Relaxed point defects in CdGaPS (R3m)

Each is one defect in a periodic cell, named by the atoms that it adds and removes. Nearby atoms may have rearranged, and its site needn't be the most stable one. Unless it was free, the lattice is the bulk crystal's, which may come from another functional.

Cd in place of one S atom (Cd13Ga12P12S11, charge +1, atomic moments summing to 0.5 μB), relaxed in r2SCAN:
48
Lattice="-7.8981 2.28 -6.6669 -1.9745 -7.98 -6.6669 -9.8727 1.14 6.6669" pbc="T T T"
Cd -9.839 -5.669 -13.11
P -9.873 -5.7 -10.645
Ga -9.91 -3.404 -10.02
S -13.987 -3.398 -7.819
S -5.879 -3.393 -7.753
S -3.816 -6.851 -7.74
S -9.919 -3.365 -7.714
S -7.838 0.133 -7.741
Cd -7.895 -4.561 -6.807
Cd -11.96 -4.52 -6.768
Cd -13.812 -1.135 -6.652
Cd -9.824 -1.06 -6.663
Cd -3.941 -4.567 -6.634
Cd -5.932 -1.127 -6.634
Cd -15.658 -4.702 -6.434
P -7.876 -4.55 -4.299
P -11.894 -4.547 -4.246
P -3.964 -4.566 -4.118
P -5.936 -1.154 -4.117
P -13.816 -1.142 -4.139
P -9.874 -1.132 -4.147
P -11.836 2.27 -4.147
P -15.792 -4.58 -3.982
P -17.786 -1.13 -3.978
Ga -9.872 -5.713 -3.828
Ga -5.96 -5.706 -3.493
Ga -11.832 -2.293 -3.468
Ga -7.922 -2.313 -3.49
Ga -13.818 1.151 -3.47
Ga -13.779 -5.726 -3.402
Ga -15.768 -2.264 -3.395
Ga -3.959 -2.288 -3.417
Ga -9.893 1.124 -3.386
Ga -5.928 1.098 -3.358
Cd -9.756 -5.64 -1.282
S -7.966 -2.445 -1.15
S -11.833 -2.321 -1.127
S -3.945 -2.28 -1.1
S -9.9 1.124 -1.072
S -5.904 1.07 -1.051
S -13.852 1.168 -1.129
Cd -7.924 -0.126 -0.108
Cd -11.889 -0.027 0.003
Cd -3.864 -0.001 0.003
Cd -9.931 -3.256 0.235
P -7.906 -0.061 2.415
P -11.861 -0.012 2.533
Ga -9.87 -1.096 3.265

Cd in place of one S atom (Cd13Ga12P12S11, charge +3, atomic moments summing to 0.5 μB), relaxed in r2SCAN:
48
Lattice="-7.8981 2.28 -6.6669 -1.9745 -7.98 -6.6669 -9.8727 1.14 6.6669" pbc="T T T"
P -9.862 -5.702 -10.664
Ga -9.906 -3.403 -10.054
S -3.878 -6.804 -7.778
S -13.863 -3.373 -7.8
S -5.898 -3.432 -7.768
S -7.832 0.046 -7.799
S -9.852 -3.366 -7.742
Cd -7.889 -4.551 -6.705
Cd -11.857 -4.497 -6.722
Cd -13.753 -1.107 -6.653
Cd -3.957 -4.551 -6.611
Cd -5.926 -1.24 -6.579
Cd -9.893 -1.12 -6.619
Cd -15.505 -4.614 -6.457
Cd -8.178 2.209 -6.42
P -11.894 -4.528 -4.175
P -7.867 -4.547 -4.169
P -11.82 2.273 -4.157
P -3.963 -4.566 -4.111
P -17.777 -1.197 -4.106
P -13.813 -1.168 -4.148
P -5.933 -1.158 -4.09
P -9.863 -1.121 -4.119
P -15.8 -4.573 -4.029
Ga -9.88 -5.628 -3.918
Ga -5.921 -5.731 -3.456
Ga -13.754 1.1 -3.522
Ga -13.804 -5.739 -3.423
Ga -15.769 -2.274 -3.408
Ga -11.819 -2.255 -3.44
Ga -7.919 -2.274 -3.435
Ga -3.963 -2.301 -3.403
Ga -9.884 1.135 -3.382
Ga -5.916 1.101 -3.386
S -7.908 -2.399 -1.106
S -11.863 -2.304 -1.12
S -3.906 -2.247 -1.096
S -5.9 1.133 -1.072
S -13.882 1.182 -1.143
S -9.922 1.166 -1.066
Cd -7.913 -0.046 -0.19
Cd -11.863 -0.029 0.012
Cd -3.905 0.029 -0.006
Cd -9.91 -3.224 0.105
P -7.904 -0.044 2.436
P -11.886 -0.012 2.518
Ga -9.94 -1.181 3.161
Cd -7.903 0.712 5.025

Cd in place of one S atom (Cd13Ga12P12S11, charge -1, atomic moments summing to 0.5 μB), loosely relaxed in r2SCAN:
48
Lattice="-7.8981 2.28 -6.6669 -1.9745 -7.98 -6.6669 -9.8727 1.14 6.6669" pbc="T T T"
P -9.845 -5.685 -10.647
Ga -9.898 -3.398 -9.972
S -14.199 -3.47 -7.855
S -5.871 -3.387 -7.775
S -3.666 -6.923 -7.661
S -10.009 -3.337 -7.671
S -7.83 0.271 -7.668
Cd -7.933 -4.572 -6.945
Cd -12.133 -4.486 -6.771
Cd -3.947 -4.608 -6.663
Cd -5.961 -1.113 -6.659
Cd -9.792 -0.992 -6.675
Cd -19.135 -4.22 -6.433
Cd -16.098 -4.87 -6.322
P -7.844 -4.523 -4.462
P -11.889 -4.543 -4.275
P -13.818 -1.139 -4.206
P -9.873 -1.12 -4.155
P -11.83 2.273 -4.156
P -3.955 -4.566 -4.125
P -5.932 -1.14 -4.119
P -15.743 -4.611 -3.883
P -17.785 -1.082 -3.913
Ga -9.833 -5.675 -3.783
Ga -5.99 -5.679 -3.527
Ga -11.844 -2.292 -3.483
Ga -7.916 -2.343 -3.521
Ga -13.831 1.149 -3.49
Ga -15.762 -2.263 -3.419
Ga -3.954 -2.284 -3.423
Ga -9.871 1.144 -3.399
Ga -13.725 -5.712 -3.315
Ga -5.919 1.107 -3.292
Cd -9.317 -5.44 -1.413
S -8.123 -2.556 -1.182
S -3.992 -2.304 -1.099
S -11.893 -2.238 -1.144
S -13.801 1.066 -1.148
S -9.862 1.153 -1.078
S -5.918 0.988 -0.993
Cd -6.012 -3.468 -0.061
Cd -7.979 -0.265 -0.102
Cd -11.832 0.002 0.042
Cd -3.776 -0.004 -0.009
Cd -10.248 -3.551 0.295
P -7.908 -0.048 2.392
P -11.838 0.001 2.575
Ga -9.834 -1.068 3.344

Cd in place of one S atom (Cd13Ga12P12S11, charge -3, atomic moments summing to 0.5 μB), loosely relaxed in r2SCAN:
48
Lattice="-7.8981 2.28 -6.6669 -1.9745 -7.98 -6.6669 -9.8727 1.14 6.6669" pbc="T T T"
P -9.944 -5.747 -10.655
Ga -9.866 -3.444 -10.014
S -13.607 -3.456 -7.932
S -7.927 0.242 -7.767
S -4.031 -6.893 -7.705
S -9.824 -3.401 -7.697
S -5.78 -3.27 -7.678
Cd -7.763 -4.574 -6.823
Cd -11.81 -4.649 -6.676
Cd -9.84 -1.045 -6.727
Cd -15.578 -3.651 -6.155
P -7.864 -4.607 -4.343
P -11.87 -4.615 -4.178
P -3.905 -4.587 -4.192
P -9.889 -1.17 -4.204
P -5.935 -1.153 -4.164
P -11.871 2.235 -4.176
P -13.81 -1.174 -4.127
P -17.778 -1.179 -4.046
P -15.788 -4.624 -3.849
Ga -9.842 -5.811 -3.618
Ga -7.907 -2.36 -3.559
Ga -5.906 -5.716 -3.547
Ga -3.959 -2.312 -3.466
Ga -13.871 1.125 -3.454
Ga -13.8 -5.765 -3.364
Ga -11.829 -2.337 -3.423
Ga -9.93 1.081 -3.39
Ga -5.964 1.096 -3.366
Ga -15.788 -2.283 -3.316
Cd -9.502 -6.54 -1.29
S -8.059 -2.561 -1.28
S -11.651 -2.365 -1.114
S -4.028 -2.33 -1.133
S -9.993 1.046 -1.075
S -6.06 1.044 -1.05
S -13.899 1.462 -1.143
Cd -8.068 -0.335 -0.198
Cd -13.662 -3.427 -0.05
Cd -12.094 -0.054 -0.076
Cd -6.045 -3.488 -0.036
Cd -4.037 -0.064 -0.01
Cd -15.806 0.229 -0.02
Cd -9.942 -4.158 0.102
Cd -11.76 -6.39 0.199
P -7.947 -0.144 2.277
P -11.875 -0.033 2.498
Ga -9.882 -1.169 3.217

Cd in place of one P atom (Cd13Ga12P11S12, charge +1), relaxed in r2SCAN:
48
Lattice="-7.8981 2.28 -6.6669 -1.9745 -7.98 -6.6669 -9.8727 1.14 6.6669" pbc="T T T"
Cd -9.85 -5.687 -10.746
Ga -10.016 -3.236 -10.147
S -9.863 -3.407 -7.787
S -5.932 -3.42 -7.765
S -3.997 -6.773 -7.713
S -13.807 -3.401 -7.73
S -7.867 -0.064 -7.705
Cd -7.904 -4.562 -6.664
Cd -15.742 -4.579 -6.599
Cd -11.817 -4.493 -6.622
Cd -3.956 -4.479 -6.611
Cd -9.883 -1.173 -6.611
Cd -5.86 -1.179 -6.609
Cd -13.805 -1.13 -6.614
P -15.789 -4.581 -4.1
P -11.838 -4.562 -4.097
P -7.9 -4.561 -4.135
P -4.041 -4.441 -4.112
P -5.869 -1.277 -4.111
P -9.872 -1.216 -4.091
P -17.786 -1.116 -4.101
P -13.838 -1.15 -4.098
P -11.909 2.316 -4.088
Ga -5.839 0.924 -3.469
Ga -13.824 -5.686 -3.399
Ga -9.847 -5.684 -3.422
Ga -5.93 -5.646 -3.369
Ga -15.831 -2.295 -3.406
Ga -11.893 -2.313 -3.366
Ga -7.855 -2.313 -3.366
Ga -13.872 1.115 -3.364
Ga -3.925 -2.264 -3.342
Ga -10.265 0.91 -3.258
S -9.768 -5.639 -1.075
S -7.873 -2.276 -1.062
S -11.833 -2.249 -1.054
S -13.787 1.138 -1.053
S -5.902 1.139 -1.112
S -9.825 1.165 -1.061
S -3.917 -2.263 -1.028
Cd -7.824 -0.006 0.048
Cd -9.863 -3.36 0.066
Cd -11.826 0.012 0.098
Cd -3.977 0.002 0.061
P -11.833 0.007 2.612
P -7.895 0.01 2.573
Ga -9.859 -1.145 3.276
Cd -9.84 1.169 6.234

Cd in place of one P atom (Cd13Ga12P11S12, charge +5), relaxed in r2SCAN:
48
Lattice="-7.8981 2.28 -6.6669 -1.9745 -7.98 -6.6669 -9.8727 1.14 6.6669" pbc="T T T"
Ga -9.842 -2.689 -10.001
Cd -9.917 -5.73 -8.802
S -4.088 -6.776 -7.787
S -13.838 -3.398 -7.772
S -9.866 -3.428 -7.824
S -5.863 -3.378 -7.77
S -7.917 -0.143 -7.785
Cd -15.793 -4.588 -6.695
Cd -12.015 -4.496 -6.553
Cd -7.725 -4.458 -6.586
Cd -13.852 -1.156 -6.634
Cd -9.962 -1.013 -6.617
P -15.697 -4.496 -4.194
P -3.997 -4.53 -4.199
P -9.892 -1.273 -4.154
P -5.923 -1.193 -4.196
P -17.665 -1.088 -4.195
P -11.974 2.33 -4.154
P -11.806 -4.592 -4.097
P -7.861 -4.538 -4.122
P -13.828 -1.146 -4.146
Ga -13.781 -5.692 -3.452
Ga -3.933 -2.271 -3.463
Ga -9.803 -5.657 -3.422
Ga -5.919 -5.671 -3.373
Ga -15.754 -2.257 -3.373
Ga -11.923 -2.339 -3.425
Ga -7.871 -2.29 -3.373
Ga -13.91 1.099 -3.426
Ga -10.52 0.767 -3.341
Ga -5.274 0.803 -3.328
S -4.003 -2.311 -1.151
S -5.925 1.15 -1.151
S -9.812 -5.665 -1.102
S -7.887 -2.303 -1.106
S -11.802 -2.243 -1.128
S -9.917 1.116 -1.147
S -13.767 1.159 -1.129
Cd -13.747 -3.367 -0.041
Cd -9.893 -3.403 -0.029
Cd -3.881 -0.14 0.049
Cd -15.72 0.05 -0.038
Cd -7.929 -0.176 0.116
Cd -11.999 -0.088 0.104
P -11.834 0.004 2.567
P -7.902 0.055 2.572
Ga -9.84 -1.111 3.216
Cd -9.917 1.122 5.896

Cd in place of one P atom (Cd13Ga12P11S12, charge -1), loosely relaxed in r2SCAN:
48
Lattice="-7.8981 2.28 -6.6669 -1.9745 -7.98 -6.6669 -9.8727 1.14 6.6669" pbc="T T T"
Cd -9.92 -5.729 -10.647
Ga -9.949 -3.244 -10.307
S -9.872 -3.391 -7.857
S -13.773 -3.41 -7.767
S -5.949 -3.43 -7.786
S -3.875 -6.892 -7.671
S -7.907 0.098 -7.672
Cd -7.945 -4.586 -6.717
Cd -11.788 -4.547 -6.658
Cd -15.701 -4.584 -6.615
Cd -4.009 -4.582 -6.645
Cd -13.844 -1.153 -6.614
Cd -9.866 -1.168 -6.588
Cd -5.973 -1.173 -6.644
P -7.88 -4.547 -4.187
P -15.691 -4.593 -4.104
P -11.83 -4.59 -4.116
P -4.047 -4.473 -4.137
P -5.9 -1.265 -4.137
P -13.847 -1.155 -4.096
P -9.944 -1.182 -4.061
P -17.747 -1.031 -4.103
P -11.922 2.237 -4.058
Ga -5.81 0.986 -3.628
Ga -9.819 -5.669 -3.463
Ga -5.942 -5.725 -3.428
Ga -15.826 -2.298 -3.433
Ga -11.878 -2.333 -3.396
Ga -7.928 -2.281 -3.423
Ga -13.885 1.137 -3.393
Ga -13.765 -5.72 -3.345
Ga -3.986 -2.298 -3.325
Ga -9.976 1.081 -3.177
S -5.893 1.125 -1.184
S -9.653 -5.571 -1.149
S -11.883 -2.312 -1.062
S -7.863 -2.24 -1.096
S -13.865 1.125 -1.059
S -3.954 -2.287 -1.014
S -10.017 1.056 -0.851
Cd -11.548 -6.66 0.004
Cd -7.856 0.049 0.012
Cd -9.845 -3.322 0.052
Cd -3.967 0.011 0.083
Cd -12.001 -0.091 0.166
P -7.917 0.029 2.553
P -11.894 -0.025 2.659
Ga -9.865 -1.077 3.321

Cd in place of one P atom (Cd13Ga12P11S12, charge -3), loosely relaxed in r2SCAN:
48
Lattice="-7.8981 2.28 -6.6669 -1.9745 -7.98 -6.6669 -9.8727 1.14 6.6669" pbc="T T T"
Cd -9.971 -5.76 -10.922
Ga -9.772 -3.466 -10.048
S -3.999 -6.82 -7.861
S -7.906 -0.051 -7.861
S -13.828 -3.415 -7.724
S -5.868 -3.386 -7.747
S -9.832 -3.291 -7.641
Cd -11.799 -4.536 -6.687
Cd -7.872 -4.541 -6.678
Cd -15.857 -4.552 -6.632
Cd -3.97 -4.648 -6.554
Cd -13.812 -1.132 -6.606
Cd -6.01 -1.109 -6.553
Cd -9.836 -1.023 -6.497
P -11.831 -4.607 -4.159
P -7.807 -4.507 -4.153
P -15.722 -4.539 -4.139
P -17.713 -1.087 -4.142
P -13.803 -1.128 -4.088
P -3.901 -4.576 -4.045
P -9.952 -1.201 -3.999
P -5.917 -1.083 -4.046
P -11.941 2.242 -3.999
Ga -13.816 -5.714 -3.486
Ga -9.785 -5.65 -3.516
Ga -5.878 -5.713 -3.403
Ga -11.87 -2.37 -3.394
Ga -15.766 -2.264 -3.426
Ga -4.043 -2.329 -3.395
Ga -7.886 -2.234 -3.402
Ga -13.912 1.166 -3.393
Ga -5.913 1.255 -3.368
Ga -9.941 1.102 -3.284
S -9.806 -5.661 -1.229
S -11.887 -2.338 -1.057
S -7.896 -2.282 -1.058
S -13.889 1.133 -1.056
S -3.942 -2.277 -1.033
S -5.788 1.112 -0.967
S -9.975 1.082 -0.907
Cd -11.825 -6.825 -0.151
Cd -9.892 -3.475 0.032
Cd -7.855 0.036 -0.017
Cd -11.966 -0.071 0.086
Cd -3.827 -0.032 0.171
P -7.933 0.039 2.509
P -11.919 -0.041 2.581
Ga -9.884 -1.129 3.18

Cd in place of one P atom (Cd13Ga12P11S12, charge +4, atomic moments summing to 0.5 μB), relaxed in r2SCAN:
48
Lattice="-7.8981 2.28 -6.6669 -1.9745 -7.98 -6.6669 -9.8727 1.14 6.6669" pbc="T T T"
Ga -9.854 -2.809 -9.991
Cd -9.918 -5.73 -9.241
S -4.087 -6.772 -7.773
S -9.874 -3.492 -7.804
S -13.828 -3.402 -7.76
S -5.88 -3.389 -7.756
S -7.912 -0.146 -7.772
Cd -15.787 -4.582 -6.684
Cd -11.969 -4.531 -6.573
Cd -7.77 -4.485 -6.593
Cd -13.844 -1.151 -6.632
Cd -9.951 -1.098 -6.632
P -15.72 -4.504 -4.176
P -4.002 -4.523 -4.171
P -5.918 -1.202 -4.168
P -17.684 -1.108 -4.178
P -11.821 -4.573 -4.097
P -7.876 -4.548 -4.117
P -9.884 -1.25 -4.147
P -13.827 -1.142 -4.135
P -11.947 2.323 -4.146
Ga -13.792 -5.692 -3.441
Ga -9.829 -5.671 -3.423
Ga -5.929 -5.68 -3.374
Ga -15.758 -2.26 -3.37
Ga -11.906 -2.315 -3.41
Ga -7.881 -2.295 -3.373
Ga -3.927 -2.267 -3.435
Ga -10.333 0.873 -3.369
Ga -13.885 1.108 -3.411
Ga -5.385 0.852 -3.323
S -9.824 -5.673 -1.092
S -7.887 -2.292 -1.093
S -3.982 -2.298 -1.123
S -11.81 -2.24 -1.109
S -9.874 1.14 -1.113
S -13.77 1.153 -1.111
S -5.984 1.175 -1.134
Cd -13.758 -3.36 -0.013
Cd -9.888 -3.403 -0.02
Cd -3.951 -0.088 0.035
Cd -15.718 0.037 -0.011
Cd -7.935 -0.117 0.094
Cd -11.917 -0.039 0.078
P -11.835 0.004 2.563
P -7.898 0.034 2.57
Ga -9.848 -1.123 3.225
Cd -9.93 1.113 5.965

Cd in place of one P atom (Cd13Ga12P11S12, charge -2, atomic moments summing to 0.5 μB), loosely relaxed in r2SCAN:
48
Lattice="-7.8981 2.28 -6.6669 -1.9745 -7.98 -6.6669 -9.8727 1.14 6.6669" pbc="T T T"
Cd -9.935 -5.739 -10.77
Ga -9.848 -3.341 -10.175
S -3.939 -6.862 -7.757
S -5.913 -3.413 -7.765
S -7.911 0.022 -7.756
S -13.798 -3.414 -7.745
S -9.857 -3.334 -7.743
Cd -7.919 -4.568 -6.702
Cd -11.795 -4.55 -6.669
Cd -15.769 -4.576 -6.62
Cd -3.993 -4.61 -6.595
Cd -5.988 -1.153 -6.595
Cd -13.83 -1.142 -6.614
Cd -9.865 -1.103 -6.537
P -7.843 -4.527 -4.173
P -15.689 -4.569 -4.118
P -11.828 -4.604 -4.133
P -3.966 -4.529 -4.088
P -5.901 -1.174 -4.088
P -13.832 -1.145 -4.095
P -17.722 -1.044 -4.118
P -9.956 -1.204 -4.03
P -11.947 2.24 -4.031
Ga -9.799 -5.653 -3.479
Ga -5.84 1.116 -3.508
Ga -13.781 -5.724 -3.406
Ga -5.909 -5.72 -3.416
Ga -11.882 -2.355 -3.397
Ga -15.799 -2.283 -3.429
Ga -7.907 -2.257 -3.415
Ga -4.009 -2.319 -3.36
Ga -13.908 1.149 -3.397
Ga -9.965 1.088 -3.277
S -9.726 -5.613 -1.173
S -11.89 -2.322 -1.06
S -7.881 -2.256 -1.078
S -13.88 1.125 -1.06
S -5.843 1.114 -1.077
S -3.95 -2.28 -1.028
S -9.993 1.074 -0.914
Cd -11.684 -6.743 -0.081
Cd -9.871 -3.384 0.046
Cd -7.866 0.049 -0.002
Cd -11.969 -0.07 0.12
Cd -3.917 -0.01 0.129
P -7.93 0.044 2.534
P -11.903 -0.036 2.62
Ga -9.87 -1.095 3.262

Cd in place of one Ga atom (Cd13Ga11P12S12, charge -1), loosely relaxed in r2SCAN:
48
Lattice="-7.8981 2.28 -6.6669 -1.9745 -7.98 -6.6669 -9.8727 1.14 6.6669" pbc="T T T"
P -9.908 -5.723 -10.768
Ga -9.863 -3.444 -10.077
S -3.95 -6.849 -7.758
S -13.837 -3.413 -7.812
S -9.874 -3.434 -7.756
S -5.871 -3.392 -7.789
S -7.905 -0.003 -7.76
Cd -11.893 -4.551 -6.669
Cd -7.85 -4.537 -6.695
Cd -9.88 -1.148 -6.653
Cd -15.782 -4.561 -6.623
Cd -7.906 2.271 -6.615
P -11.982 -4.502 -4.179
P -7.765 -4.487 -4.212
P -13.81 -1.139 -4.156
P -15.823 -4.561 -4.108
P -3.9 -4.556 -4.143
P -17.778 -1.175 -4.109
P -9.873 -1.155 -4.135
P -5.891 -1.105 -4.144
P -11.859 2.281 -4.136
Cd -9.871 -5.705 -3.474
Ga -5.889 -5.67 -3.473
Ga -7.85 -2.271 -3.471
Ga -13.853 -5.683 -3.425
Ga -15.772 -2.275 -3.443
Ga -11.867 -2.289 -3.448
Ga -3.929 -2.272 -3.437
Ga -13.837 1.119 -3.448
Ga -9.902 1.121 -3.419
Ga -5.937 1.154 -3.413
S -11.825 -2.271 -1.11
S -7.899 -2.306 -1.144
S -3.948 -2.282 -1.109
S -9.875 1.134 -1.097
S -5.934 1.139 -1.091
S -13.8 1.151 -1.11
S -9.873 -5.708 -0.923
Cd -13.793 -3.424 0.003
Cd -9.87 -3.418 0.042
Cd -5.937 -3.431 -0.007
Cd -7.91 -0.054 -0.004
Cd -15.783 0.026 0.002
Cd -11.852 -0.005 0.023
Cd -3.957 -0.005 0.014
P -7.912 -0.155 2.486
P -11.836 0.001 2.543
Ga -9.87 -1.187 3.239

Ga in place of one S atom (Cd12Ga13P12S11, charge +3), relaxed in r2SCAN:
48
Lattice="-7.8981 2.28 -6.6669 -1.9745 -7.98 -6.6669 -9.8727 1.14 6.6669" pbc="T T T"
P -9.853 -5.698 -10.686
Ga -9.905 -3.404 -10.051
S -3.868 -6.809 -7.786
S -13.867 -3.398 -7.787
S -5.914 -3.445 -7.766
S -7.778 0.086 -7.819
S -9.857 -3.366 -7.739
Cd -7.905 -4.569 -6.691
Cd -11.859 -4.51 -6.701
Cd -13.737 -1.122 -6.661
Cd -3.962 -4.557 -6.617
Cd -5.927 -1.263 -6.568
Cd -9.858 -1.114 -6.626
Cd -15.643 -4.529 -6.508
Cd -8.072 2.29 -6.463
P -7.87 -4.559 -4.152
P -11.885 -4.535 -4.151
P -13.816 -1.178 -4.152
P -11.812 2.269 -4.156
P -15.817 -4.571 -4.055
P -3.963 -4.571 -4.114
P -17.78 -1.191 -4.103
P -5.935 -1.161 -4.082
P -9.853 -1.124 -4.122
Ga -9.878 -5.651 -3.882
Ga -13.743 1.088 -3.527
Ga -13.816 -5.727 -3.434
Ga -5.918 -5.736 -3.444
Ga -15.777 -2.279 -3.406
Ga -11.815 -2.254 -3.438
Ga -7.917 -2.283 -3.423
Ga -3.962 -2.305 -3.408
Ga -9.87 1.136 -3.391
Ga -5.92 1.102 -3.379
S -13.937 1.205 -1.166
S -7.908 -2.417 -1.097
S -11.878 -2.277 -1.119
S -3.885 -2.257 -1.099
S -5.901 1.116 -1.062
S -9.9 1.16 -1.067
Cd -7.907 -0.07 -0.159
Cd -11.879 0.012 -0.008
Cd -3.888 0.021 -0.007
Cd -9.93 -3.194 0.111
P -11.895 -0.001 2.505
P -7.904 -0.043 2.484
Ga -9.954 -1.175 3.159
Ga -7.896 0.633 5.024

Ga in place of one S atom (Cd12Ga13P12S11, charge -1), relaxed in r2SCAN:
48
Lattice="-7.8981 2.28 -6.6669 -1.9745 -7.98 -6.6669 -9.8727 1.14 6.6669" pbc="T T T"
P -9.872 -5.67 -10.64
Ga -9.861 -3.368 -9.994
S -13.862 -3.472 -7.827
S -5.946 -3.336 -7.794
S -3.952 -6.825 -7.706
S -9.866 -3.254 -7.687
Cd -7.905 -4.589 -6.808
Cd -11.865 -4.506 -6.727
Cd -9.736 -0.907 -6.671
Cd -15.788 -4.765 -6.515
P -7.868 -4.56 -4.308
P -11.882 -4.54 -4.224
P -13.831 -1.139 -4.199
P -9.868 -1.116 -4.15
P -3.942 -4.556 -4.143
P -17.786 -1.084 -4.072
P -5.948 -1.146 -4.114
P -11.837 2.264 -4.127
P -15.765 -4.593 -4.021
Ga -9.869 -5.664 -3.607
Ga -5.94 -5.693 -3.477
Ga -15.798 -2.262 -3.453
Ga -11.859 -2.273 -3.481
Ga -7.928 -2.341 -3.465
Ga -13.783 -5.691 -3.364
Ga -3.953 -2.279 -3.425
Ga -13.828 1.131 -3.443
Ga -9.873 1.138 -3.375
Ga -5.912 1.123 -3.364
Ga -9.569 -5.974 -1.305
S -11.879 -2.241 -1.154
S -8.118 -2.592 -1.139
S -3.973 -2.302 -1.098
S -13.736 0.979 -1.122
S -9.833 1.138 -1.059
S -5.975 1.032 -1.049
S -17.654 1.53 -1.04
Cd -5.986 -3.48 -0.052
Cd -7.963 -0.294 -0.084
Cd -13.865 -3.356 -0.017
Cd -3.938 -0.024 0.026
Cd -15.832 0.094 0.011
Cd -10.25 -3.776 0.076
Cd -11.768 -0.042 0.071
Cd -11.679 -6.297 0.249
P -7.884 -0.031 2.414
P -11.837 0.007 2.582
Ga -9.821 -1.083 3.291

Ga in place of one S atom (Cd12Ga13P12S11, charge -3), loosely relaxed in r2SCAN:
48
Lattice="-7.8981 2.28 -6.6669 -1.9745 -7.98 -6.6669 -9.8727 1.14 6.6669" pbc="T T T"
Cd -9.846 -5.697 -13.257
P -9.931 -5.76 -10.73
Ga -9.836 -3.463 -10.086
S -13.68 -3.41 -7.869
S -9.856 -3.523 -7.758
S -8.04 -0.094 -7.753
S -4.043 -6.917 -7.727
S -5.772 -3.327 -7.733
Cd -7.755 -4.526 -6.752
Cd -11.876 -4.661 -6.68
Cd -9.981 -1.242 -6.672
Cd -15.799 -4.255 -6.56
P -7.858 -4.568 -4.261
P -11.874 -4.604 -4.198
P -3.897 -4.581 -4.177
P -9.89 -1.183 -4.159
P -5.906 -1.125 -4.185
P -17.75 -1.156 -4.085
P -13.798 -1.153 -4.143
P -11.872 2.256 -4.149
P -15.747 -4.57 -4.038
Ga -5.906 -5.689 -3.5
Ga -7.867 -2.315 -3.506
Ga -3.94 -2.294 -3.462
Ga -13.808 -5.735 -3.383
Ga -9.842 -5.713 -3.43
Ga -15.768 -2.277 -3.38
Ga -11.845 -2.349 -3.416
Ga -13.862 1.138 -3.417
Ga -9.912 1.093 -3.4
Ga -5.915 1.147 -3.432
S -7.899 -2.297 -1.212
Ga -9.914 -5.969 -1.147
S -11.706 -2.362 -1.113
S -4.013 -2.318 -1.127
S -9.958 1.047 -1.089
S -5.981 1.138 -1.102
S -13.779 1.252 -1.111
Cd -9.749 -3.809 0.036
Cd -13.676 -3.488 -0.044
Cd -6.026 -3.474 -0.006
Cd -11.998 -0.124 -0.028
Cd -7.968 -0.105 -0.048
Cd -4.041 -0.051 0.006
Cd -15.794 0.191 -0.048
P -7.926 -0.058 2.435
P -11.842 -0.029 2.516
Ga -9.868 -1.178 3.256

Ga in place of one S atom (Cd12Ga13P12S11, charge +2, atomic moments summing to 0.5 μB), relaxed in r2SCAN:
48
Lattice="-7.8981 2.28 -6.6669 -1.9745 -7.98 -6.6669 -9.8727 1.14 6.6669" pbc="T T T"
P -9.872 -5.7 -10.636
Ga -9.903 -3.415 -9.986
S -13.897 -3.425 -7.763
S -3.786 -6.835 -7.73
S -5.921 -3.397 -7.726
S -9.859 -3.313 -7.682
Cd -7.915 -4.607 -6.718
Cd -11.866 -4.511 -6.677
Cd -13.753 -1.125 -6.66
Cd -3.956 -4.547 -6.626
Cd -5.972 -1.157 -6.601
Cd -9.797 -1.001 -6.645
Cd -15.791 -4.352 -6.424
Cd -19.539 -4.193 -6.41
P -7.891 -4.622 -4.189
P -11.833 2.261 -4.165
P -11.841 -4.585 -4.139
P -3.962 -4.589 -4.101
P -17.787 -1.214 -4.081
P -13.809 -1.197 -4.136
P -5.954 -1.171 -4.094
P -9.854 -1.138 -4.135
P -15.796 -4.596 -3.972
Ga -9.862 -5.8 -3.784
Ga -13.801 1.097 -3.57
Ga -7.928 -2.35 -3.46
Ga -13.775 -5.739 -3.389
Ga -5.934 -5.743 -3.436
Ga -15.777 -2.291 -3.366
Ga -11.808 -2.297 -3.433
Ga -3.969 -2.307 -3.424
Ga -9.896 1.126 -3.413
Ga -5.935 1.091 -3.35
S -13.997 1.341 -1.199
S -17.623 1.405 -1.2
S -7.968 -2.539 -1.14
S -11.834 -2.277 -1.101
S -3.901 -2.254 -1.106
S -9.934 1.17 -1.092
S -5.918 1.057 -1.045
Cd -7.979 -0.181 -0.271
Cd -11.921 0.043 -0.022
Cd -3.841 0.031 -0.007
Cd -9.962 -3.524 0.074
P -7.918 -0.136 2.283
P -11.899 -0.004 2.497
Ga -9.918 -1.176 3.103
Ga -7.884 0.763 5.022

Ga in place of one S atom (Cd12Ga13P12S11, charge -2, atomic moments summing to 0.5 μB), relaxed in r2SCAN:
48
Lattice="-7.8981 2.28 -6.6669 -1.9745 -7.98 -6.6669 -9.8727 1.14 6.6669" pbc="T T T"
P -9.895 -5.691 -10.683
Ga -9.857 -3.396 -10.027
S -13.776 -3.453 -7.842
S -5.878 -3.325 -7.778
S -3.98 -6.854 -7.708
S -9.856 -3.356 -7.713
S -7.912 0.2 -7.706
Cd -7.834 -4.555 -6.775
Cd -11.855 -4.548 -6.695
Cd -9.843 -1.038 -6.672
Cd -15.788 -4.62 -6.55
P -7.876 -4.554 -4.284
P -11.877 -4.554 -4.202
P -3.931 -4.558 -4.154
P -13.828 -1.139 -4.188
P -9.879 -1.133 -4.152
P -17.777 -1.094 -4.058
P -5.932 -1.127 -4.146
P -11.852 2.271 -4.137
P -15.758 -4.584 -4.036
Ga -9.866 -5.679 -3.5
Ga -5.936 -5.681 -3.482
Ga -11.859 -2.288 -3.457
Ga -7.902 -2.316 -3.47
Ga -13.793 -5.695 -3.36
Ga -15.79 -2.268 -3.433
Ga -3.957 -2.278 -3.435
Ga -13.844 1.139 -3.439
Ga -9.888 1.132 -3.391
Ga -5.917 1.144 -3.394
Ga -9.657 -5.86 -1.206
S -8.038 -2.421 -1.162
S -11.84 -2.253 -1.139
S -4.008 -2.309 -1.109
S -13.742 1.059 -1.122
S -9.867 1.124 -1.073
S -5.956 1.09 -1.072
Cd -7.934 -0.186 -0.057
Cd -6.037 -3.483 -0.048
Cd -13.802 -3.395 -0.024
Cd -3.964 -0.04 0.017
Cd -15.82 0.134 -0.018
Cd -10.115 -3.746 0.095
Cd -11.819 -0.044 0.055
Cd -11.683 -6.465 0.166
P -7.905 -0.025 2.438
P -11.843 0.003 2.572
Ga -9.844 -1.107 3.307
